Relaxed structures from a DFT study of C at the asymmetric 104° grain boundary (2 -3 5)/(-1 0 -1) in MnP-type NiSi

They can include metastable forms and reference structures, such as a clean host or a free molecule. Learned potentials proposed many of the starting structures, and made any amorphous part.

A form of the boundary (C8Ni160Si160), relaxed in r2SCAN:
328
Lattice="8.2657 0 0.004 -1.4951 15.2944 -0.0132 -1.4342 8.1569 30.8387" pbc="T T T"
Si 2.767 13.981 0.039
Si 3.819 9.492 0.337
Ni 6.95 11.554 0.345
Ni 2.871 11.61 0.366
Si -0.267 15.291 0.502
Ni 0.707 13.201 0.608
Ni 4.878 13.284 0.641
Si 1.868 3.713 0.834
Si 0.898 8.217 0.808
Ni 0.93 5.835 0.864
Ni 5.022 5.78 0.86
Si 0.811 10.837 0.888
Ni 7.115 7.424 1.272
Ni 3.01 7.482 1.255
Si 7.327 2.393 1.38
Si 7.128 5.028 1.379
Si 6.23 9.547 1.411
Ni 1.781 15.273 1.699
Ni 5.955 15.343 1.717
Si -1.327 13.254 1.842
Si 4.299 3.712 1.882
Ni 5.265 1.631 1.952
Ni 1.189 1.704 1.977
Si 4.119 11.928 2.355
Si 3.914 14.597 2.407
Si 5.088 7.426 2.459
Ni 0.019 9.512 2.607
Ni 4.213 9.545 2.643
Si 2.14 6.16 2.89
Ni 2.056 11.164 2.888
Ni 6.241 11.221 2.939
Si 1.103 13.266 2.869
Ni 6.347 3.693 3.097
Ni 2.259 3.791 3.089
Si 2.159 8.801 3.146
Si 3.236 1.684 3.182
Ni 0.073 5.414 3.346
Ni 4.265 5.394 3.362
Si 0.225 3.08 3.642
Si -0.779 7.552 3.601
Si -1.135 15.648 3.693
Ni 3.154 13.225 4.092
Ni -0.889 13.315 4.106
Si 5.593 1.708 4.25
Si 0.023 11.171 4.162
Ni 1.046 14.993 4.289
Ni 5.107 14.913 4.517
Si 6.272 5.405 4.556
Si 5.279 12.564 4.6
Ni 1.285 7.429 4.713
Ni 5.484 7.583 4.717
Si 5.473 9.949 4.758
Si 3.4 6.711 5.033
Si 3.417 4.095 5.121
Ni 3.421 9.055 5.241
Si 2.462 11.137 5.171
Ni 7.627 1.847 5.266
Ni -0.7 9.129 5.334
Ni 3.59 1.743 5.466
Si 0.315 5.408 5.628
Ni 5.537 3.466 5.697
Si 2.916 14.803 5.679
Ni 1.361 3.373 5.822
Si -0.013 16.403 5.785
Si 0.368 13.719 6.253
Ni 0.454 11.202 6.417
Ni 4.528 11.34 6.39
Ni 6.663 12.663 6.404
Si 1.488 9.082 6.583
Ni 2.354 5.519 6.704
Ni 2.385 12.81 6.658
Ni 6.563 5.538 6.805
Si 5.963 14.879 6.764
Ni 4.222 16.341 6.772
Si 7.484 3.331 6.969
Ni 0.404 7.141 7.031
Ni 4.512 7.077 6.957
Si 6.584 7.885 7.056
Si 6.647 10.48 7.128
C -0.484 15.213 7.117
Si 4.467 4.764 7.347
C 3.22 8.68 7.387
Si 2.243 17.161 7.664
Si 1.814 3.882 8.227
Si 4.359 9.904 8.157
Si 5.428 12.91 8.183
Si 3.16 14.101 8.22
Si 2.809 7.072 8.345
Si 1.349 11.405 8.537
Si -0.453 16.117 8.688
Si 7.252 5.129 8.938
Ni 3.52 11.914 8.902
Ni -0.788 11.992 8.923
Ni 4.989 15.196 8.943
Si 4.439 17.437 8.919
Si 0.181 8.203 8.991
Ni 6.358 9.176 9.042
C 1.436 16.09 9.036
Ni -0.143 2.9 9.116
Ni 3.934 3.482 9.132
Ni 2.2 9.347 9.083
Ni 1.035 6.004 9.182
Ni 5.129 5.992 9.19
C 1.939 14.805 9.366
Ni 1.45 13.103 10.312
Ni 0.224 10.051 10.425
Ni 5.531 13.037 10.409
Ni 5.938 3.954 10.518
Ni 7.218 6.97 10.52
Ni 4.318 9.985 10.485
Si -0.624 13.911 10.511
Ni 2.923 16.287 10.455
Ni 1.737 3.994 10.574
Ni 3.025 7.114 10.585
Si 5.166 7.863 10.633
Si 6.408 10.913 10.646
Ni -1.347 16.113 10.628
Si 0.795 17.151 10.729
Si 3.834 4.98 10.807
Si 3.47 12.152 11.147
Si 4.852 15.237 11.232
Si 2.229 9.215 11.314
Si -0.396 3.046 11.386
Si 0.983 6.119 11.387
Si 2.43 14.499 11.889
Si -0.143 8.422 12.041
Si 1.142 11.485 11.982
Si 3.866 17.624 12.018
Si 6.802 5.356 12.089
Si 6.518 12.697 12.542
Si 5.253 9.66 12.62
Si -0.347 15.725 12.626
Si 2.614 3.565 12.705
Si 3.953 6.659 12.715
Ni 0.375 13.574 12.726
Ni 6.072 7.521 12.845
Ni -0.897 10.557 12.778
Ni 3.201 10.608 12.842
Ni 4.427 13.557 12.751
Ni 1.773 16.628 12.769
Ni 5.839 16.637 12.844
Ni 0.545 4.465 12.921
Ni 4.719 4.475 12.877
Ni 1.888 7.575 12.909
Ni 5.326 11.452 14.212
Ni -1.651 14.447 14.166
Ni 2.442 14.487 14.2
Ni -0.247 17.538 14.178
Ni 2.652 5.381 14.267
Ni 6.723 5.382 14.334
Ni 4.036 8.448 14.263
Ni -0.157 8.461 14.313
Ni 1.137 11.471 14.268
Ni 3.836 17.576 14.264
Si 3.257 12.348 14.427
Si 4.557 15.374 14.371
Si 5.959 18.476 14.398
Si 0.583 6.285 14.46
Si 1.971 9.338 14.482
Si 0.384 13.584 14.997
Si 1.762 16.629 15.022
Si 4.663 4.452 15.122
Si 6.059 7.54 15.112
Si -0.913 10.582 15.051
Si -0.708 15.887 15.721
Si 0.688 18.974 15.711
Si 3.59 6.797 15.811
Si 4.968 9.842 15.836
Si 6.265 12.844 15.782
Si -0.608 4.951 16.434
Si 2.094 11.078 16.406
Si 3.38 14.088 16.351
Si 4.768 17.141 16.373
Si 0.795 8.052 16.462
Ni 5.508 14.965 16.52
Ni -1.372 18.044 16.499
Ni 1.516 5.85 16.569
Ni 2.91 8.939 16.633
Ni 0.025 11.974 16.621
Ni 4.215 11.956 16.565
Ni 1.315 14.978 16.569
Ni 2.699 18.045 16.566
Ni 5.599 5.888 16.655
Ni 7.002 8.979 16.667
Ni 3.464 15.851 17.924
Ni 4.806 18.961 17.912
Ni -0.488 6.789 17.989
Ni 2.15 12.818 17.99
Ni -0.721 15.906 17.988
Ni 0.633 18.951 17.956
Ni 3.579 6.799 18.064
Ni 0.924 9.869 18.082
Ni 4.977 9.852 18.106
Ni 6.248 12.869 18.055
Si 1.398 16.767 18.118
Si 2.737 19.861 18.127
Si 5.698 7.701 18.206
Si 0.098 13.766 18.213
Si -1.166 10.73 18.291
Si -1.45 18.07 18.744
Si 1.486 5.802 18.814
Si 5.495 15.004 18.792
Si 2.922 8.928 18.944
Si 4.209 11.941 18.851
Si 4.369 17.307 19.446
Si 5.747 20.38 19.447
Si 3.123 14.211 19.519
Si 0.5 8.189 19.601
Si 1.882 11.275 19.685
Si 1.518 18.446 20.026
Si 4.556 6.275 20.104
Ni 6.698 7.314 20.205
Si -1.056 12.513 20.187
Si 0.186 15.563 20.2
Ni 2.326 16.312 20.248
Si 5.976 9.515 20.321
Ni 1.033 13.441 20.347
Ni -1.867 16.457 20.313
Ni 3.615 19.432 20.259
Ni -0.586 19.472 20.315
Ni 2.429 7.139 20.378
Ni -0.179 10.389 20.423
Ni 5.128 13.375 20.408
Ni 3.902 10.323 20.521
C 3.412 8.621 21.467
Ni 0.222 17.434 21.642
Ni 4.316 17.422 21.651
Ni 1.417 19.944 21.701
Ni 5.495 20.526 21.717
C 3.915 7.336 21.797
Ni 3.151 14.079 21.75
Ni -1.006 14.25 21.791
Si 5.171 15.223 21.841
Si 0.912 5.989 21.914
Ni 0.362 8.23 21.89
Ni 6.14 11.434 21.91
Ni 1.832 11.512 21.93
Si -1.9 18.297 21.895
Si 5.804 7.309 22.145
Si 4.002 12.021 22.296
Si 2.542 16.354 22.488
Si 2.191 9.325 22.613
Si 3.537 19.544 22.605
Si -0.077 10.516 22.65
Si 0.992 13.522 22.676
Si 3.109 6.266 23.168
C 2.132 14.746 23.446
Si 0.884 18.663 23.486
C 5.836 8.213 23.716
Si -1.296 12.946 23.705
Si -1.233 15.541 23.777
Ni 4.948 16.286 23.802
Ni 0.839 16.349 23.876
Si -2.133 20.095 23.864
Ni -1.212 17.888 24.028
Ni 1.13 7.086 24.061
Si -0.612 8.547 24.069
Ni 2.997 17.907 24.129
Ni 2.967 10.616 24.175
Si 3.863 14.345 24.25
Ni -1.312 10.763 24.429
Ni 0.824 12.086 24.443
Ni 4.897 12.224 24.416
Si 4.983 9.707 24.58
Si 5.365 7.023 25.048
Ni 3.991 20.053 25.011
Ni -0.186 19.96 25.136
Si 2.435 8.623 25.154
Si 5.036 18.018 25.205
Ni 1.761 21.683 25.367
Ni 6.051 14.297 25.499
Ni 1.93 14.371 25.592
Ni -2.275 21.579 25.567
Si 2.889 12.289 25.662
Si 1.935 19.331 25.711
Si 1.952 16.715 25.8
Si -0.122 13.478 26.075
Ni -0.132 15.843 26.116
Ni 4.066 15.997 26.119
Si 0.072 10.862 26.233
Ni 0.245 8.513 26.316
Si -0.92 18.021 26.277
Ni 4.305 8.433 26.544
Si -0.242 21.718 26.583
Ni 6.241 10.111 26.727
Ni 2.197 10.201 26.741
Si 5.328 12.255 26.67
Si 6.486 7.778 27.139
Si 6.13 15.874 27.231
Si 5.126 20.346 27.191
Ni 1.086 18.032 27.471
Ni 5.279 18.012 27.487
Si 3.193 14.625 27.687
Ni 3.092 19.635 27.744
Ni -0.996 19.734 27.736
Si 2.115 21.742 27.651
Ni -0.89 12.205 27.894
Ni 3.296 12.262 27.945
Si 3.212 17.267 27.943
Si 4.248 10.161 27.964
Ni 1.139 13.881 28.19
Ni 5.332 13.914 28.226
Si 1.437 8.829 28.426
Si 0.263 16 28.374
Si 1.232 11.498 28.478
Ni 4.162 21.722 28.856
Ni 0.086 21.795 28.881
Si -1.587 10.173 28.987
Si 1.053 19.715 28.951
Ni -0.604 8.083 29.116
Ni 3.57 8.154 29.134
Si -0.878 13.879 29.422
Si -1.776 18.398 29.454
Si -1.975 21.033 29.453
Ni 2.342 15.944 29.578
Ni -1.764 16.002 29.561
Si 4.54 12.589 29.945
Si 4.454 15.209 30.025
Ni 0.33 17.646 29.972
Ni 4.421 17.591 29.968
Si 3.483 19.713 29.999
Ni 0.473 10.142 30.192
Ni 4.644 10.226 30.224
Si 5.618 8.135 30.33
Ni 2.48 11.816 30.467
Ni -1.598 11.872 30.488
Si 1.532 13.934 30.496
Si 2.584 9.445 30.794

A form of the boundary (C8Ni160Si160), relaxed in r2SCAN:
328
Lattice="8.2657 0 0.0017 -1.4951 15.2944 -0.0126 -1.426 7.8914 30.9049" pbc="T T T"
Si 2.77 13.979 0.047
Si 3.819 9.488 0.342
Ni 6.952 11.547 0.362
Ni 2.868 11.607 0.387
Si -0.265 15.292 0.495
Ni 0.708 13.197 0.615
Ni 4.874 13.279 0.659
Si 1.871 3.721 0.808
Ni 5.018 5.787 0.849
Si 0.891 8.22 0.82
Ni 0.927 5.84 0.853
Si 0.814 10.835 0.907
Ni 7.109 7.423 1.276
Ni 3.005 7.487 1.257
Si 7.331 2.395 1.365
Si 7.124 5.029 1.366
Si 6.223 9.546 1.428
Ni 1.782 15.276 1.693
Ni 5.955 15.343 1.723
Si -1.328 13.252 1.846
Ni 5.265 1.635 1.933
Si 4.307 3.72 1.862
Ni 1.2 1.713 1.954
Si 4.116 11.93 2.382
Si 3.906 14.601 2.414
Si 5.079 7.423 2.462
Ni 0.012 9.515 2.621
Ni 4.204 9.545 2.651
Si 2.133 6.169 2.89
Ni 2.057 11.165 2.922
Si 1.112 13.26 2.873
Ni 6.234 11.218 2.964
Ni 6.353 3.688 3.081
Ni 2.266 3.807 3.056
Si 3.238 1.696 3.171
Si 2.15 8.803 3.166
Ni 0.066 5.429 3.336
Ni 4.255 5.394 3.36
Si 0.245 3.105 3.615
Si -0.795 7.557 3.607
Si -1.106 15.656 3.677
Ni 3.16 13.235 4.126
Ni -0.892 13.31 4.093
Si 5.594 1.708 4.228
Si 0.022 11.17 4.187
Ni 1.069 14.996 4.259
Si 6.267 5.406 4.532
Ni 5.128 14.923 4.475
Si 5.285 12.582 4.633
Ni 1.268 7.422 4.728
Ni 5.465 7.569 4.732
Si 5.436 9.948 4.77
Si 3.391 4.078 5.113
Si 3.383 6.698 5.05
Ni 7.648 1.871 5.203
Si 2.441 11.168 5.225
Ni -0.733 9.132 5.33
Ni 3.392 9.056 5.252
Ni 3.599 1.735 5.452
Si 0.297 5.382 5.628
Ni 5.525 3.485 5.651
Si 2.97 14.846 5.701
Ni 1.35 3.351 5.842
Si -0.012 16.402 5.789
Si 0.396 13.665 6.129
Ni 0.45 11.168 6.447
Ni 4.481 11.348 6.42
Ni 6.656 12.639 6.432
Si 1.471 9.036 6.602
Ni 2.338 5.482 6.705
Ni 2.424 12.904 6.723
Ni 4.317 16.424 6.683
Ni 6.521 5.534 6.779
Si 5.904 14.861 6.773
Si 7.455 3.293 6.961
Ni 4.483 7.054 6.981
C -0.53 15.136 6.996
Ni 0.378 7.096 7.053
Si 6.56 7.87 7.052
Si 6.583 10.446 7.115
Si 4.443 4.699 7.356
C 3.198 8.639 7.431
Si 2.333 16.986 7.666
Si 5.256 12.902 8.149
Si 1.8 3.798 8.195
Si 4.276 9.924 8.211
Si 2.79 6.977 8.373
Si 1.301 11.112 8.569
Si 2.005 13.912 8.636
Si -0.157 15.303 8.759
Si 7.138 5.172 8.926
Ni -0.843 11.848 8.852
Ni 4.947 15.102 8.927
C 1.672 15.761 8.877
Si 4.53 17.338 8.918
Si 0.104 8.093 9.031
Ni 3.383 11.98 9.001
Ni -0.233 3.116 9.141
Ni 3.893 3.341 9.12
Ni 6.319 9.168 9.054
Ni 0.992 5.87 9.191
Ni 5.033 5.924 9.226
Ni 2.17 9.128 9.164
C 0.212 13.483 9.202
Ni 5.494 12.919 10.433
Ni 2.979 16.143 10.406
Ni 5.889 3.859 10.54
Ni 4.294 9.92 10.531
Ni 0.225 9.957 10.48
Ni -1.255 16.127 10.513
Si 0.907 16.954 10.538
Ni 1.732 3.825 10.563
Ni 7.165 6.889 10.563
Ni 2.99 6.965 10.618
Si 5.117 7.789 10.649
Ni 1.454 12.762 10.556
Si 6.399 10.819 10.695
Si -0.737 13.867 10.733
Si 3.796 4.829 10.822
Si 4.919 15.144 11.177
Si 3.495 12.017 11.293
Si -0.41 2.971 11.384
Si 0.948 5.987 11.392
Si 2.226 9.051 11.383
Si 2.475 14.378 11.901
Si 3.875 17.488 12.002
Si 6.783 5.239 12.117
Si -0.167 8.298 12.101
Si 1.147 11.246 12.157
Si 6.502 12.539 12.628
Si -0.308 15.654 12.588
Si 2.606 3.428 12.69
Si 3.927 6.512 12.734
Si 5.229 9.512 12.669
Ni 0.368 13.452 12.76
Ni 4.474 13.499 12.794
Ni 1.802 16.521 12.75
Ni 5.874 16.531 12.813
Ni 4.711 4.344 12.892
Ni 0.548 4.351 12.936
Ni 6.037 7.382 12.882
Ni -0.931 10.403 12.852
Ni 3.186 10.408 12.944
Ni 1.856 7.408 12.954
Ni -1.61 14.363 14.173
Ni 2.469 14.389 14.198
Ni -0.231 17.428 14.183
Ni 2.647 5.241 14.3
Ni 4 8.271 14.315
Ni 5.31 11.296 14.264
Ni 3.856 17.466 14.259
Ni 6.713 5.25 14.369
Ni -0.19 8.294 14.376
Ni 1.129 11.322 14.374
Si 3.252 12.236 14.416
Si 4.592 15.286 14.38
Si 5.976 18.354 14.416
Si 0.577 6.127 14.524
Si 1.937 9.164 14.558
Si 0.413 13.485 15.024
Si 1.786 16.526 15.01
Si 4.654 4.322 15.143
Si -0.928 10.424 15.127
Si 6.019 7.381 15.157
Si -0.668 15.78 15.742
Si 6.279 12.737 15.772
Si 0.697 18.839 15.756
Si 3.565 6.635 15.889
Si 4.938 9.676 15.875
Si 3.414 13.997 16.341
Si 4.774 17.034 16.375
Si -0.625 4.807 16.483
Si 0.759 7.875 16.519
Si 2.099 10.925 16.483
Ni 4.222 11.839 16.525
Ni 5.541 14.868 16.523
Ni -1.362 17.911 16.53
Ni 1.495 5.695 16.64
Ni 0.041 11.865 16.635
Ni 1.35 14.89 16.584
Ni 2.704 17.92 16.599
Ni 5.582 5.733 16.715
Ni 2.882 8.772 16.701
Ni 6.961 8.798 16.726
Ni 3.495 15.753 17.945
Ni 2.165 12.753 17.955
Ni 6.282 12.758 18.047
Ni -0.686 15.779 18.017
Ni 0.64 18.817 18.007
Ni 4.803 18.81 17.963
Ni -0.523 6.63 18.086
Ni 3.548 6.64 18.149
Ni 0.877 9.662 18.105
Ni 4.983 9.709 18.139
Si 0.122 13.649 18.23
Si 1.424 16.649 18.165
Si 2.745 19.733 18.209
Si 5.659 7.507 18.311
Si -1.151 10.622 18.271
Si 4.204 11.915 18.742
Si 5.518 14.863 18.798
Si -1.433 17.922 18.782
Si 1.476 5.673 18.897
Si 2.876 8.783 18.998
Si 3.125 14.11 19.516
Si 4.403 17.174 19.507
Si 5.761 20.19 19.515
Si 1.856 11.144 19.606
Si 0.432 8.017 19.722
Si 1.555 18.332 20.077
Si 6.088 9.294 20.166
Si -1.048 12.342 20.204
Ni 3.897 10.399 20.343
Si 0.233 15.372 20.25
Ni 2.361 16.196 20.281
Ni -1.814 16.272 20.336
Ni 3.619 19.336 20.336
Si 4.444 6.207 20.361
Ni 6.606 7.034 20.386
Ni 1.057 13.241 20.368
Ni 5.126 13.204 20.419
Ni -0.538 19.302 20.359
Ni 2.372 7.018 20.493
Ni -0.143 10.242 20.466
C 5.139 9.678 21.697
Ni 3.181 14.034 21.735
Ni 0.318 17.237 21.673
Ni 4.359 17.291 21.708
Ni -0.968 13.993 21.844
Ni 1.457 19.82 21.779
Ni 5.584 20.045 21.758
Ni 1.968 11.181 21.898
Si 5.246 15.068 21.868
Si 0.821 5.823 21.981
C 3.679 7.4 22.022
Ni 0.404 8.059 21.972
Ni 6.194 11.313 22.046
Si -1.787 17.989 21.973
Si 5.507 7.858 22.14
Si 3.346 9.249 22.263
Si 4.05 12.049 22.33
Si 2.561 16.184 22.526
Si 1.075 13.237 22.688
Si 3.551 19.363 22.704
Si 0.095 10.259 22.75
Si 3.018 6.175 23.233
C 2.153 14.522 23.468
Si 0.908 18.462 23.543
Si -1.233 12.715 23.784
Si -1.209 15.291 23.847
Ni 4.973 16.065 23.846
C 5.88 8.025 23.903
Ni 0.868 16.107 23.918
Si -2.104 19.868 23.938
Si -0.553 8.3 24.126
Ni -1.17 17.627 24.12
Ni 1.034 6.737 24.216
Ni 2.926 10.257 24.176
Ni 3.013 17.679 24.194
Si 3.88 14.125 24.297
Ni -1.305 10.523 24.467
Ni 0.87 11.813 24.479
Ni 4.901 11.994 24.452
Si 4.955 9.496 24.77
Si 5.363 6.759 25.11
Ni 4.001 19.81 25.057
Si 2.381 8.315 25.198
Ni -0.174 19.676 25.248
Si 5.054 17.78 25.271
Ni 1.752 21.426 25.447
Ni 6.084 14.029 25.569
Ni 1.959 14.105 25.647
Si 2.91 11.993 25.674
Ni -2.297 21.29 25.696
Si 1.968 16.463 25.849
Si 1.96 19.083 25.786
Si -0.085 13.213 26.129
Ni -0.114 15.592 26.166
Ni 4.083 15.739 26.171
Si 0.066 10.579 26.266
Ni 0.223 8.238 26.424
Si -0.916 17.755 26.367
Ni 4.282 8.165 26.64
Si 5.329 11.991 26.712
Si -0.243 21.453 26.671
Ni 2.191 9.926 26.773
Ni 6.243 9.851 26.806
Si 6.456 7.505 27.222
Si 6.146 15.604 27.292
Si 5.106 20.056 27.284
Ni 1.095 17.767 27.539
Ni 5.285 17.732 27.563
Si 3.201 14.358 27.733
Si 2.112 21.465 27.728
Ni 3.085 19.354 27.843
Ni -1.002 19.474 27.818
Ni -0.883 11.943 27.935
Si 4.239 9.901 28.026
Ni 3.294 11.996 27.977
Si 3.218 16.992 28.009
Ni 1.146 13.616 28.248
Ni 5.339 13.646 28.278
Si 0.272 15.739 28.437
Si 1.445 8.56 28.485
Si 1.235 11.231 28.517
Ni 4.151 21.448 28.945
Si 1.044 19.441 29.037
Ni 0.086 21.526 28.966
Si 6.679 9.909 29.053
Ni -0.604 7.818 29.176
Ni 3.569 7.885 29.206
Si -0.872 13.615 29.471
Si -1.774 18.132 29.533
Si -1.98 20.766 29.534
Ni -1.758 15.738 29.623
Ni 2.346 15.674 29.642
Si 4.537 12.326 29.992
Ni 4.424 17.321 30.046
Si 4.46 14.941 30.079
Ni 0.333 17.374 30.05
Si 3.48 19.44 30.091
Ni 0.477 9.882 30.24
Ni 4.643 9.964 30.284
Si 5.616 7.869 30.404
Ni -1.601 11.614 30.537
Ni 2.483 11.554 30.512
Si 1.532 13.673 30.557
Si 2.581 9.182 30.852
